Relaxed structures: Cmmm Ta5B6(010) on Pm-3m NdHg(110)

6 cells of Ta5B6(010) on 3 of NdHg(110), with [001] along [1-11]; the film is strained by +0.3% and −1.2% in the plane and +0.4% along its normal. The learned potential PET-MAD placed the film on the substrate, for up to three pairs of terminations. DFT then relaxed up to 6 Å on each side of the interface, with the rest of the substrate held and the rest of the film rigid, and the same atoms of each slab alone.

The interface (72 B, 15 Hg, 15 Nd and 60 Ta atoms), relaxed in r2SCAN+rVV10:
162
Lattice="3.8 5.3741 0 -7.6001 5.3741 0 0 0 48" pbc="T T F"
Nd -3.804 5.356 6.606
Nd -0.004 5.356 6.606
Nd -3.804 10.73 6.606
Hg -1.904 2.67 6.851
Hg -5.704 8.044 6.851
Hg -1.904 8.044 6.851
Hg -5.691 5.372 9.302
Hg -1.891 5.372 9.302
Hg 1.909 5.372 9.302
Nd 0.001 2.682 9.586
Nd -3.799 8.056 9.586
Nd 0.001 8.056 9.586
Nd 0 0 12.311
Hg -1.9 2.687 12.311
Hg 1.9 2.687 12.311
Nd -3.8 5.374 12.311
Nd 0 5.374 12.311
Hg -1.9 8.061 12.311
Hg -5.745 5.325 14.848
Hg -1.906 5.351 14.945
Hg 1.972 5.454 14.857
Nd -0.009 8.037 15.034
Nd 0.087 2.789 15.128
Nd -3.822 7.982 15.138
Hg -1.955 2.587 17.647
Nd -3.824 10.696 17.604
Hg -1.765 8.181 17.74
Nd -3.737 5.417 17.796
Nd -0.014 5.361 17.856
Hg 1.857 2.639 17.951
B 2.437 6.175 19.734
B -0.053 7.928 19.736
B -2.571 9.753 19.737
B 0.553 3.536 19.803
B -1.954 5.267 19.809
B -4.474 7.022 19.798
Ta -1.627 3.065 20.61
Ta 2.781 3.955 20.577
Ta -6.699 6.606 20.586
Ta -2.293 7.468 20.601
Ta -4.175 4.827 20.727
Ta 0.25 5.711 20.763
B 0.578 3.468 21.526
B -1.963 5.267 21.535
B 2.48 6.188 21.483
B -4.498 7.076 21.518
B -0.06 7.96 21.495
B -2.599 9.731 21.481
B -0.701 4.359 22.527
B -3.226 6.177 22.515
B 1.22 7.079 22.512
B -5.759 7.959 22.499
B -1.338 8.84 22.503
B -3.859 10.646 22.464
Ta -0.371 2.131 23.231
Ta -2.912 3.923 23.243
Ta 1.537 4.826 23.236
Ta -5.455 5.716 23.231
Ta -1.013 6.618 23.245
Ta -3.548 8.411 23.228
Ta -0.694 4.375 25.044
Ta -3.227 6.167 25.044
Ta 1.206 7.063 25.044
Ta -5.761 7.958 25.044
Ta -1.327 8.854 25.044
Ta -3.861 10.645 25.044
B -0.377 2.136 25.781
B -2.91 3.927 25.781
B 1.523 4.823 25.781
B -5.443 5.718 25.781
B -1.01 6.614 25.781
B -3.543 8.405 25.781
B -1.643 3.032 26.834
B -4.177 4.824 26.834
B 0.257 5.719 26.834
B -6.71 6.615 26.834
B -2.277 7.511 26.834
B -4.81 9.302 26.834
Ta 0.573 3.48 27.571
Ta -1.96 5.271 27.571
Ta 2.474 6.167 27.571
Ta -4.493 7.062 27.571
Ta -0.06 7.958 27.571
Ta -2.593 9.749 27.571
Ta -1.644 3.032 29.383
Ta -4.177 4.823 29.383
Ta 0.256 5.719 29.383
Ta -6.71 6.614 29.383
Ta -2.277 7.51 29.383
Ta -4.81 9.302 29.383
B 0.573 3.479 30.106
B -1.96 5.27 30.106
B 2.474 6.166 30.106
B -4.493 7.062 30.106
B -0.06 7.957 30.106
B -2.593 9.749 30.106
B -0.693 4.375 31.079
B -3.226 6.166 31.079
B 1.207 7.062 31.079
B -5.76 7.958 31.079
B -1.326 8.853 31.079
B -3.86 10.645 31.079
Ta -0.376 2.136 31.979
Ta -2.909 3.928 31.979
Ta 1.524 4.824 31.979
Ta -5.442 5.719 31.979
Ta -1.009 6.615 31.979
Ta -3.543 8.406 31.979
B -0.693 4.375 32.879
B -3.226 6.167 32.879
B 1.207 7.062 32.879
B -5.76 7.958 32.879
B -1.327 8.854 32.879
B -3.86 10.645 32.879
B 0.573 3.48 33.852
B -1.961 5.271 33.852
B 2.473 6.167 33.852
B -4.494 7.062 33.852
B -0.061 7.958 33.852
B -2.594 9.749 33.852
Ta -1.643 3.032 34.574
Ta -4.177 4.823 34.574
Ta 0.257 5.719 34.574
Ta -6.71 6.614 34.574
Ta -2.277 7.51 34.574
Ta -4.81 9.302 34.574
Ta 0.573 3.479 36.38
Ta -1.961 5.27 36.38
Ta 2.473 6.166 36.38
Ta -4.494 7.062 36.38
Ta -0.061 7.957 36.38
Ta -2.594 9.749 36.38
B -1.643 3.03 37.107
B -4.177 4.822 37.107
B 0.257 5.718 37.107
B -6.71 6.613 37.107
B -2.277 7.509 37.107
B -4.81 9.3 37.107
B -0.377 2.135 38.179
B -2.91 3.926 38.179
B 1.523 4.822 38.179
B -5.444 5.718 38.179
B -1.01 6.613 38.179
B -3.543 8.405 38.179
Ta -0.693 4.373 38.865
Ta -3.226 6.164 38.865
Ta 1.208 7.06 38.865
Ta -5.759 7.956 38.865
Ta -1.326 8.851 38.865
Ta -3.859 10.643 38.865
Ta -0.375 2.133 40.768
Ta -2.908 3.925 40.768
Ta 1.525 4.82 40.768
Ta -5.442 5.716 40.768
Ta -1.008 6.612 40.768
Ta -3.542 8.403 40.768
B -0.691 4.372 41.152
B -3.225 6.164 41.152
B 1.209 7.06 41.152
B -5.758 7.955 41.152
B -1.325 8.851 41.152
B -3.858 10.642 41.152

The strained slab of Cmmm Ta5B6(010) alone (72 B and 60 Ta atoms), relaxed in r2SCAN+rVV10:
132
Lattice="3.8 5.3741 0 -7.6001 5.3741 0 0 0 34.56" pbc="T T F"
B 0.584 3.478 6.629
B -1.949 5.27 6.629
B 2.484 6.165 6.629
B -4.483 7.061 6.629
B -0.05 7.957 6.629
B -2.583 9.748 6.629
Ta -1.632 3.031 7.37
Ta -4.165 4.822 7.37
Ta 0.268 5.718 7.37
Ta -6.699 6.614 7.37
Ta -2.265 7.509 7.37
Ta -4.799 9.3 7.37
B 0.584 3.478 8.337
B -1.949 5.27 8.337
B 2.484 6.165 8.337
B -4.482 7.061 8.337
B -0.049 7.957 8.337
B -2.582 9.748 8.337
B -0.682 4.375 9.307
B -3.216 6.166 9.306
B 1.218 7.061 9.306
B -5.749 7.957 9.307
B -1.315 8.853 9.306
B -3.849 10.644 9.307
Ta -0.366 2.135 10.026
Ta -2.899 3.926 10.026
Ta 1.534 4.822 10.026
Ta -5.432 5.718 10.026
Ta -0.999 6.614 10.026
Ta -3.532 8.405 10.026
Ta -0.682 4.374 11.834
Ta -3.216 6.166 11.834
Ta 1.218 7.061 11.834
Ta -5.749 7.957 11.834
Ta -1.316 8.853 11.834
Ta -3.849 10.644 11.834
B -0.365 2.134 12.572
B -2.898 3.926 12.572
B 1.535 4.822 12.572
B -5.432 5.717 12.572
B -0.998 6.613 12.572
B -3.532 8.404 12.572
B -1.632 3.031 13.625
B -4.165 4.822 13.625
B 0.268 5.718 13.625
B -6.699 6.614 13.625
B -2.265 7.509 13.625
B -4.799 9.301 13.625
Ta 0.585 3.478 14.361
Ta -1.948 5.27 14.361
Ta 2.485 6.165 14.361
Ta -4.482 7.061 14.361
Ta -0.048 7.957 14.361
Ta -2.582 9.748 14.361
Ta -1.632 3.03 16.174
Ta -4.165 4.822 16.174
Ta 0.268 5.718 16.174
Ta -6.699 6.613 16.174
Ta -2.265 7.509 16.174
Ta -4.799 9.3 16.174
B 0.585 3.478 16.897
B -1.948 5.269 16.897
B 2.485 6.165 16.897
B -4.482 7.06 16.897
B -0.048 7.956 16.897
B -2.582 9.747 16.897
B -0.681 4.374 17.869
B -3.215 6.165 17.869
B 1.219 7.061 17.869
B -5.748 7.957 17.869
B -1.315 8.852 17.869
B -3.848 10.643 17.869
Ta -0.364 2.135 18.769
Ta -2.898 3.927 18.769
Ta 1.536 4.822 18.769
Ta -5.431 5.718 18.769
Ta -0.998 6.614 18.769
Ta -3.531 8.405 18.769
B -0.682 4.374 19.669
B -3.215 6.165 19.669
B 1.219 7.061 19.669
B -5.748 7.957 19.669
B -1.315 8.852 19.669
B -3.848 10.644 19.669
B 0.584 3.478 20.642
B -1.949 5.27 20.642
B 2.484 6.166 20.642
B -4.482 7.061 20.642
B -0.049 7.957 20.642
B -2.582 9.748 20.642
Ta -1.632 3.03 21.364
Ta -4.165 4.822 21.364
Ta 0.268 5.718 21.364
Ta -6.699 6.613 21.364
Ta -2.265 7.509 21.364
Ta -4.799 9.3 21.364
Ta 0.584 3.478 23.171
Ta -1.949 5.269 23.171
Ta 2.484 6.165 23.171
Ta -4.482 7.06 23.171
Ta -0.049 7.956 23.171
Ta -2.582 9.747 23.171
B -1.632 3.029 23.897
B -4.165 4.821 23.897
B 0.268 5.716 23.897
B -6.699 6.612 23.897
B -2.265 7.508 23.897
B -4.798 9.299 23.897
B -0.365 2.134 24.969
B -2.898 3.925 24.969
B 1.535 4.821 24.969
B -5.432 5.716 24.969
B -0.998 6.612 24.969
B -3.532 8.403 24.969
Ta -0.681 4.372 25.655
Ta -3.214 6.163 25.655
Ta 1.219 7.059 25.655
Ta -5.748 7.954 25.655
Ta -1.314 8.85 25.655
Ta -3.848 10.641 25.655
Ta -0.363 2.132 27.558
Ta -2.897 3.923 27.558
Ta 1.537 4.819 27.558
Ta -5.43 5.715 27.558
Ta -0.997 6.61 27.558
Ta -3.53 8.402 27.558
B -0.68 4.371 27.942
B -3.213 6.163 27.942
B 1.22 7.058 27.942
B -5.747 7.954 27.942
B -1.313 8.85 27.942
B -3.846 10.641 27.942

The interface (72 B, 15 Hg, 15 Nd and 60 Ta atoms), relaxed in r2SCAN+rVV10:
162
Lattice="3.8 5.3741 0 -7.6001 5.3741 0 0 0 48" pbc="T T F"
Nd -3.804 5.356 6.635
Nd -0.004 5.356 6.635
Nd -3.804 10.73 6.635
Hg -1.904 2.67 6.88
Hg -5.704 8.044 6.88
Hg -1.904 8.044 6.88
Hg -5.691 5.372 9.331
Hg -1.891 5.372 9.331
Hg 1.909 5.372 9.331
Nd 0.001 2.682 9.615
Nd -3.799 8.056 9.615
Nd 0.001 8.056 9.615
Nd 0 0 12.34
Hg -1.9 2.687 12.34
Hg 1.9 2.687 12.34
Nd -3.8 5.374 12.34
Nd 0 5.374 12.34
Hg -1.9 8.061 12.34
Hg -5.678 5.395 14.894
Hg -1.919 5.371 14.893
Hg 1.903 5.384 14.931
Nd 0.003 2.696 15.127
Nd -0.033 8.031 15.157
Nd -3.764 8.108 15.159
Nd -3.792 5.389 17.67
Nd 0.086 0.162 17.789
Hg -2.014 2.652 17.845
Nd -0.08 5.227 17.789
Hg -5.586 8.118 17.846
Hg -1.886 8.071 17.95
B -4.742 4.063 20.006
B -2.833 6.694 20.005
B -2.203 2.202 20.107
B 2.228 3.179 20.108
B -0.311 4.928 20.252
B -7.265 5.829 20.251
Ta 0.012 2.692 20.541
Ta -2.504 4.455 20.557
Ta 1.912 5.378 20.625
Ta -5.072 6.302 20.559
Ta -0.609 7.177 20.581
Ta -3.166 8.955 20.58
Ta -4.744 4.034 22.429
Ta -2.83 6.723 22.429
Ta -2.206 2.238 22.471
Ta -0.306 4.935 22.507
Ta -7.269 5.822 22.507
Ta -5.369 8.519 22.472
B 0.013 2.691 23.145
B -2.527 4.485 23.139
B -5.048 6.272 23.139
B -0.623 7.174 23.142
B -3.152 8.957 23.142
B 1.913 5.378 23.156
B -3.787 5.378 24.142
B -1.887 8.065 24.144
B -1.261 3.582 24.162
B 0.648 6.281 24.166
B -6.314 7.175 24.162
B -4.423 9.85 24.166
Ta -0.936 1.35 25.076
Ta -3.474 3.142 25.064
Ta 0.962 4.032 25.076
Ta -5.999 4.931 25.071
Ta -1.576 5.826 25.071
Ta -4.101 7.615 25.064
B -1.254 3.587 25.956
B -3.787 5.378 25.956
B 0.646 6.274 25.956
B -6.321 7.17 25.956
B -1.887 8.066 25.956
B -4.421 9.857 25.956
B 0.012 2.691 26.928
B -2.521 4.483 26.928
B 1.912 5.378 26.928
B -5.055 6.274 26.928
B -0.621 7.17 26.928
B -3.155 8.961 26.928
Ta -2.204 2.244 27.651
Ta -4.737 4.035 27.651
Ta -0.304 4.931 27.651
Ta -7.271 5.826 27.651
Ta -2.837 6.722 27.651
Ta -5.371 8.513 27.651
Ta 0.012 2.692 29.463
Ta -2.521 4.483 29.463
Ta 1.912 5.379 29.463
Ta -5.054 6.274 29.463
Ta -0.621 7.17 29.463
Ta -3.154 8.961 29.463
B -2.204 2.243 30.201
B -4.737 4.035 30.201
B -0.304 4.93 30.201
B -7.271 5.826 30.201
B -2.837 6.722 30.201
B -5.371 8.513 30.201
B -0.937 1.348 31.253
B -3.471 3.139 31.253
B 0.963 4.035 31.253
B -6.004 4.931 31.253
B -1.571 5.827 31.253
B -4.104 7.618 31.253
Ta -1.254 3.587 31.99
Ta -3.787 5.378 31.99
Ta 0.646 6.274 31.99
Ta -6.321 7.17 31.99
Ta -1.887 8.065 31.99
Ta -4.42 9.857 31.99
Ta -0.938 1.348 33.802
Ta -3.471 3.139 33.802
Ta 0.962 4.035 33.802
Ta -6.004 4.931 33.802
Ta -1.571 5.826 33.802
Ta -4.104 7.618 33.802
B -1.254 3.586 34.525
B -3.787 5.378 34.525
B 0.646 6.273 34.525
B -6.321 7.169 34.525
B -1.887 8.065 34.525
B -4.42 9.856 34.525
B 0.013 2.691 35.498
B -2.52 4.482 35.498
B 1.913 5.378 35.498
B -5.054 6.274 35.498
B -0.62 7.17 35.498
B -3.154 8.961 35.498
Ta -2.203 2.244 36.398
Ta -4.736 4.035 36.398
Ta -0.303 4.931 36.398
Ta -7.27 5.827 36.398
Ta -2.836 6.722 36.398
Ta -5.37 8.514 36.398
B 0.013 2.691 37.279
B -2.521 4.482 37.279
B 1.913 5.378 37.279
B -5.054 6.274 37.279
B -0.621 7.169 37.279
B -3.154 8.961 37.279
B -1.254 3.587 38.287
B -3.788 5.378 38.287
B 0.646 6.274 38.287
B -6.321 7.169 38.287
B -1.887 8.065 38.287
B -4.421 9.856 38.287
Ta -0.936 1.347 38.949
Ta -3.469 3.138 38.949
Ta 0.964 4.034 38.949
Ta -6.002 4.93 38.949
Ta -1.569 5.825 38.949
Ta -4.102 7.617 38.949
Ta -1.251 3.585 40.85
Ta -3.784 5.376 40.85
Ta 0.649 6.272 40.85
Ta -6.318 7.168 40.85
Ta -1.884 8.063 40.85
Ta -4.418 9.855 40.85
B -0.934 1.346 41.23
B -3.468 3.137 41.23
B 0.966 4.033 41.23
B -6.001 4.929 41.23
B -1.568 5.824 41.23
B -4.101 7.616 41.23

The strained slab of Cmmm Ta5B6(010) alone (72 B and 60 Ta atoms), relaxed in r2SCAN+rVV10:
132
Lattice="3.8 5.3741 0 -7.6001 5.3741 0 0 0 34.56" pbc="T T F"
B -2.199 2.241 6.672
B -4.732 4.033 6.672
B -0.299 4.929 6.672
B -7.265 5.824 6.672
B -2.832 6.72 6.672
B -5.365 8.511 6.672
Ta 0.018 2.689 7.099
Ta -2.515 4.481 7.099
Ta 1.918 5.376 7.099
Ta -5.049 6.272 7.099
Ta -0.615 7.168 7.099
Ta -3.149 8.959 7.099
Ta -2.199 2.242 9.026
Ta -4.732 4.033 9.026
Ta -0.299 4.929 9.026
Ta -7.265 5.824 9.026
Ta -2.832 6.72 9.026
Ta -5.365 8.511 9.026
B 0.018 2.689 9.69
B -2.515 4.481 9.69
B 1.918 5.377 9.69
B -5.049 6.272 9.69
B -0.615 7.168 9.69
B -3.149 8.959 9.69
B -1.249 3.585 10.701
B -3.782 5.377 10.701
B 0.651 6.272 10.701
B -6.315 7.168 10.701
B -1.882 8.063 10.701
B -4.415 9.855 10.701
Ta -0.932 1.346 11.616
Ta -3.465 3.137 11.616
Ta 0.968 4.033 11.616
Ta -5.999 4.929 11.616
Ta -1.565 5.824 11.616
Ta -4.099 7.616 11.616
B -1.249 3.585 12.504
B -3.782 5.377 12.504
B 0.652 6.272 12.504
B -6.315 7.168 12.504
B -1.882 8.064 12.504
B -4.415 9.855 12.504
B 0.017 2.689 13.476
B -2.516 4.481 13.476
B 1.917 5.377 13.476
B -5.049 6.272 13.476
B -0.616 7.168 13.476
B -3.149 8.959 13.476
Ta -2.199 2.242 14.199
Ta -4.732 4.033 14.199
Ta -0.299 4.929 14.199
Ta -7.266 5.824 14.199
Ta -2.832 6.72 14.199
Ta -5.366 8.511 14.199
Ta 0.017 2.69 16.011
Ta -2.516 4.481 16.011
Ta 1.917 5.377 16.011
Ta -5.049 6.272 16.011
Ta -0.616 7.168 16.011
Ta -3.149 8.959 16.011
B -2.199 2.241 16.748
B -4.732 4.033 16.748
B -0.299 4.928 16.748
B -7.265 5.824 16.748
B -2.832 6.72 16.748
B -5.365 8.511 16.748
B -0.932 1.346 17.801
B -3.465 3.138 17.801
B 0.968 4.033 17.801
B -5.999 4.929 17.801
B -1.565 5.825 17.801
B -4.099 7.616 17.801
Ta -1.249 3.585 18.538
Ta -3.782 5.376 18.538
Ta 0.651 6.272 18.538
Ta -6.315 7.168 18.538
Ta -1.882 8.063 18.538
Ta -4.415 9.855 18.538
Ta -0.932 1.346 20.35
Ta -3.466 3.137 20.35
Ta 0.968 4.033 20.35
Ta -5.999 4.929 20.35
Ta -1.566 5.824 20.35
Ta -4.099 7.616 20.35
B -1.249 3.584 21.073
B -3.782 5.376 21.073
B 0.651 6.271 21.073
B -6.315 7.167 21.073
B -1.882 8.063 21.073
B -4.415 9.854 21.073
B 0.018 2.689 22.045
B -2.515 4.481 22.045
B 1.918 5.376 22.045
B -5.048 6.272 22.045
B -0.615 7.168 22.045
B -3.148 8.959 22.045
Ta -2.198 2.242 22.946
Ta -4.731 4.033 22.946
Ta -0.298 4.929 22.946
Ta -7.265 5.825 22.946
Ta -2.831 6.72 22.946
Ta -5.365 8.512 22.946
B 0.018 2.689 23.827
B -2.515 4.48 23.827
B 1.918 5.376 23.827
B -5.049 6.272 23.827
B -0.615 7.167 23.827
B -3.149 8.959 23.827
B -1.249 3.585 24.834
B -3.782 5.376 24.834
B 0.651 6.272 24.834
B -6.316 7.167 24.834
B -1.882 8.063 24.834
B -4.416 9.854 24.834
Ta -0.93 1.345 25.497
Ta -3.464 3.136 25.497
Ta 0.97 4.032 25.497
Ta -5.997 4.928 25.497
Ta -1.564 5.823 25.497
Ta -4.097 7.615 25.497
Ta -1.246 3.583 27.398
Ta -3.779 5.375 27.398
Ta 0.654 6.27 27.398
Ta -6.313 7.166 27.398
Ta -1.879 8.062 27.398
Ta -4.413 9.853 27.398
B -0.929 1.344 27.778
B -3.463 3.135 27.778
B 0.971 4.031 27.778
B -5.996 4.927 27.778
B -1.562 5.822 27.778
B -4.096 7.614 27.778

The interface (72 B, 15 Hg, 15 Nd and 60 Ta atoms), relaxed in r2SCAN+rVV10:
162
Lattice="3.8 5.3741 0 -7.6001 5.3741 0 0 0 50.4" pbc="T T F"
Nd -3.804 5.356 7.669
Nd -0.004 5.356 7.669
Nd -3.804 10.73 7.669
Hg -1.904 2.67 7.913
Hg -5.704 8.044 7.913
Hg -1.904 8.044 7.913
Hg -5.691 5.372 10.365
Hg -1.891 5.372 10.365
Hg 1.909 5.372 10.365
Nd 0.001 2.682 10.649
Nd -3.799 8.056 10.649
Nd 0.001 8.056 10.649
Nd 0 0 13.374
Hg -1.9 2.687 13.374
Hg 1.9 2.687 13.374
Nd -3.8 5.374 13.374
Nd 0 5.374 13.374
Hg -1.9 8.061 13.374
Hg -1.926 5.321 15.912
Hg -5.679 5.368 15.918
Hg 1.894 5.35 15.969
Nd -0.008 2.659 16.14
Nd -0.049 7.995 16.181
Nd -3.768 8.083 16.181
Nd -3.792 5.356 18.668
Hg -2.005 2.617 18.844
Nd -0.085 5.186 18.79
Nd -7.53 5.471 18.79
Hg -5.618 8.059 18.846
Hg -1.891 8.025 18.967
B -4.775 3.983 21.001
B -2.862 6.613 21.019
B -2.237 2.115 21.1
B -5.406 8.466 21.114
B -0.343 4.844 21.255
B -7.298 5.744 21.257
Ta -0.02 2.608 21.544
Ta -2.536 4.37 21.564
Ta 1.88 5.292 21.625
Ta -5.103 6.217 21.571
Ta -0.64 7.091 21.6
Ta -3.204 8.873 21.596
Ta -4.776 3.949 23.427
Ta -2.864 6.638 23.43
Ta -2.24 2.157 23.474
Ta -0.341 4.853 23.513
Ta -7.301 5.735 23.515
Ta -5.401 8.43 23.478
B -0.021 2.607 24.165
B -2.562 4.401 24.155
B 1.879 5.294 24.172
B -5.079 6.186 24.155
B -0.657 7.09 24.158
B -3.183 8.872 24.157
B -3.821 5.293 25.227
B -1.92 7.981 25.232
B -1.294 3.497 25.257
B 0.616 6.198 25.259
B -6.347 7.09 25.258
B -4.456 9.764 25.26
Ta -0.97 1.264 25.991
Ta -3.509 3.058 25.979
Ta 0.929 3.949 25.991
Ta -6.03 4.844 25.985
Ta -1.61 5.743 25.985
Ta -4.132 7.529 25.979
Ta -1.287 3.502 27.794
Ta -3.821 5.293 27.794
Ta 0.613 6.189 27.794
Ta -6.354 7.085 27.794
Ta -1.921 7.981 27.794
Ta -4.454 9.772 27.794
B -0.97 1.262 28.517
B -3.503 3.054 28.517
B 0.93 3.949 28.517
B -6.037 4.845 28.517
B -1.603 5.741 28.517
B -4.137 7.532 28.517
B -2.236 2.158 29.489
B -4.77 3.95 29.489
B -0.336 4.845 29.489
B -7.303 5.741 29.489
B -2.87 6.637 29.489
B -5.403 8.428 29.489
Ta -0.019 2.607 30.389
Ta -2.553 4.398 30.389
Ta 1.881 5.294 30.389
Ta -5.086 6.19 30.389
Ta -0.653 7.085 30.389
Ta -3.186 8.877 30.389
B -2.237 2.159 31.29
B -4.77 3.95 31.29
B -0.337 4.846 31.29
B -7.303 5.742 31.29
B -2.87 6.637 31.29
B -5.403 8.428 31.29
B -0.971 1.263 32.262
B -3.504 3.054 32.262
B 0.929 3.95 32.262
B -6.037 4.846 32.262
B -1.604 5.741 32.262
B -4.138 7.533 32.262
Ta -1.287 3.502 32.985
Ta -3.82 5.293 32.985
Ta 0.613 6.189 32.985
Ta -6.354 7.085 32.985
Ta -1.92 7.981 32.985
Ta -4.454 9.772 32.985
Ta -0.971 1.263 34.797
Ta -3.504 3.054 34.797
Ta 0.929 3.95 34.797
Ta -6.037 4.846 34.797
Ta -1.604 5.742 34.797
Ta -4.137 7.533 34.797
B -1.287 3.502 35.535
B -3.82 5.293 35.535
B 0.613 6.189 35.535
B -6.354 7.085 35.535
B -1.92 7.98 35.535
B -4.454 9.771 35.535
B -0.02 2.607 36.587
B -2.554 4.398 36.587
B 1.88 5.294 36.587
B -5.087 6.189 36.587
B -0.654 7.085 36.587
B -3.187 8.877 36.587
Ta -2.237 2.159 37.324
Ta -4.77 3.95 37.324
Ta -0.337 4.846 37.324
Ta -7.303 5.741 37.324
Ta -2.87 6.637 37.324
Ta -5.404 8.428 37.324
Ta -0.022 2.604 39.141
Ta -2.555 4.396 39.141
Ta 1.878 5.292 39.141
Ta -5.089 6.187 39.141
Ta -0.656 7.083 39.141
Ta -3.189 8.874 39.141
B -2.24 2.158 39.868
B -4.773 3.949 39.868
B -0.339 4.845 39.868
B -7.306 5.74 39.868
B -2.873 6.636 39.868
B -5.406 8.427 39.868
B -0.973 1.26 40.822
B -3.506 3.052 40.822
B 0.927 3.947 40.822
B -6.04 4.843 40.822
B -1.606 5.739 40.822
B -4.14 7.53 40.822
Ta -1.288 3.499 41.799
Ta -3.822 5.291 41.799
Ta 0.612 6.186 41.799
Ta -6.355 7.082 41.799
Ta -1.922 7.978 41.799
Ta -4.455 9.769 41.799
B -0.971 1.264 42.544
B -3.504 3.056 42.544
B 0.929 3.952 42.544
B -6.037 4.847 42.544
B -1.604 5.743 42.544
B -4.138 7.534 42.544

The strained slab of Cmmm Ta5B6(010) alone (72 B and 60 Ta atoms), relaxed in r2SCAN+rVV10:
132
Lattice="3.8 5.3741 0 -7.6001 5.3741 0 0 0 34.56" pbc="T T F"
B -2.239 2.151 6.538
B -4.773 3.942 6.538
B -0.339 4.838 6.538
B -7.306 5.734 6.538
B -2.873 6.63 6.538
B -5.406 8.421 6.538
Ta -0.023 2.599 6.97
Ta -2.556 4.39 6.97
Ta 1.877 5.286 6.97
Ta -5.09 6.182 6.97
Ta -0.656 7.077 6.97
Ta -3.189 8.869 6.97
Ta -2.24 2.151 8.887
Ta -4.773 3.942 8.887
Ta -0.34 4.838 8.887
Ta -7.306 5.734 8.887
Ta -2.873 6.63 8.887
Ta -5.406 8.421 8.887
B -0.023 2.599 9.556
B -2.556 4.39 9.556
B 1.877 5.286 9.556
B -5.09 6.182 9.556
B -0.656 7.077 9.556
B -3.19 8.869 9.556
B -1.29 3.495 10.649
B -3.823 5.286 10.649
B 0.61 6.182 10.649
B -6.356 7.077 10.649
B -1.923 7.973 10.649
B -4.456 9.764 10.649
Ta -0.973 1.256 11.383
Ta -3.506 3.047 11.383
Ta 0.927 3.943 11.383
Ta -6.04 4.838 11.383
Ta -1.606 5.734 11.383
Ta -4.14 7.525 11.383
Ta -1.29 3.495 13.194
Ta -3.823 5.286 13.194
Ta 0.61 6.182 13.194
Ta -6.357 7.078 13.194
Ta -1.923 7.973 13.194
Ta -4.456 9.765 13.194
B -0.973 1.255 13.917
B -3.506 3.046 13.917
B 0.927 3.942 13.917
B -6.039 4.838 13.917
B -1.606 5.733 13.917
B -4.139 7.525 13.917
B -2.239 2.151 14.889
B -4.772 3.942 14.889
B -0.339 4.838 14.889
B -7.306 5.734 14.889
B -2.872 6.63 14.889
B -5.406 8.421 14.889
Ta -0.022 2.6 15.789
Ta -2.555 4.391 15.789
Ta 1.878 5.287 15.789
Ta -5.089 6.182 15.789
Ta -0.655 7.078 15.789
Ta -3.189 8.87 15.789
B -2.239 2.152 16.69
B -4.773 3.943 16.69
B -0.339 4.839 16.69
B -7.306 5.734 16.69
B -2.873 6.63 16.69
B -5.406 8.421 16.69
B -0.973 1.256 17.662
B -3.507 3.047 17.662
B 0.927 3.943 17.662
B -6.04 4.839 17.662
B -1.607 5.734 17.662
B -4.14 7.526 17.662
Ta -1.29 3.495 18.385
Ta -3.823 5.286 18.385
Ta 0.61 6.182 18.385
Ta -6.356 7.078 18.385
Ta -1.923 7.973 18.385
Ta -4.456 9.765 18.385
Ta -0.973 1.256 20.197
Ta -3.507 3.047 20.197
Ta 0.927 3.943 20.197
Ta -6.04 4.839 20.197
Ta -1.607 5.734 20.197
Ta -4.14 7.526 20.197
B -1.289 3.495 20.935
B -3.823 5.286 20.935
B 0.611 6.182 20.935
B -6.356 7.077 20.935
B -1.923 7.973 20.935
B -4.456 9.764 20.935
B -0.023 2.6 21.988
B -2.556 4.391 21.988
B 1.877 5.287 21.988
B -5.09 6.182 21.988
B -0.656 7.078 21.988
B -3.19 8.869 21.988
Ta -2.239 2.151 22.724
Ta -4.773 3.943 22.724
Ta -0.339 4.838 22.724
Ta -7.306 5.734 22.724
Ta -2.873 6.63 22.724
Ta -5.406 8.421 22.724
Ta -0.025 2.597 24.541
Ta -2.558 4.389 24.541
Ta 1.875 5.284 24.541
Ta -5.091 6.18 24.541
Ta -0.658 7.076 24.541
Ta -3.192 8.867 24.541
B -2.242 2.15 25.269
B -4.776 3.942 25.269
B -0.342 4.837 25.269
B -7.309 5.733 25.269
B -2.875 6.629 25.269
B -5.409 8.42 25.269
B -0.976 1.253 26.223
B -3.509 3.045 26.223
B 0.924 3.94 26.223
B -6.042 4.836 26.223
B -1.609 5.732 26.223
B -4.142 7.523 26.223
Ta -1.291 3.492 27.199
Ta -3.824 5.283 27.199
Ta 0.609 6.179 27.199
Ta -6.358 7.075 27.199
Ta -1.924 7.97 27.199
Ta -4.458 9.762 27.199
B -0.973 1.257 27.944
B -3.507 3.049 27.944
B 0.927 3.944 27.944
B -6.04 4.84 27.944
B -1.607 5.736 27.944
B -4.14 7.527 27.944
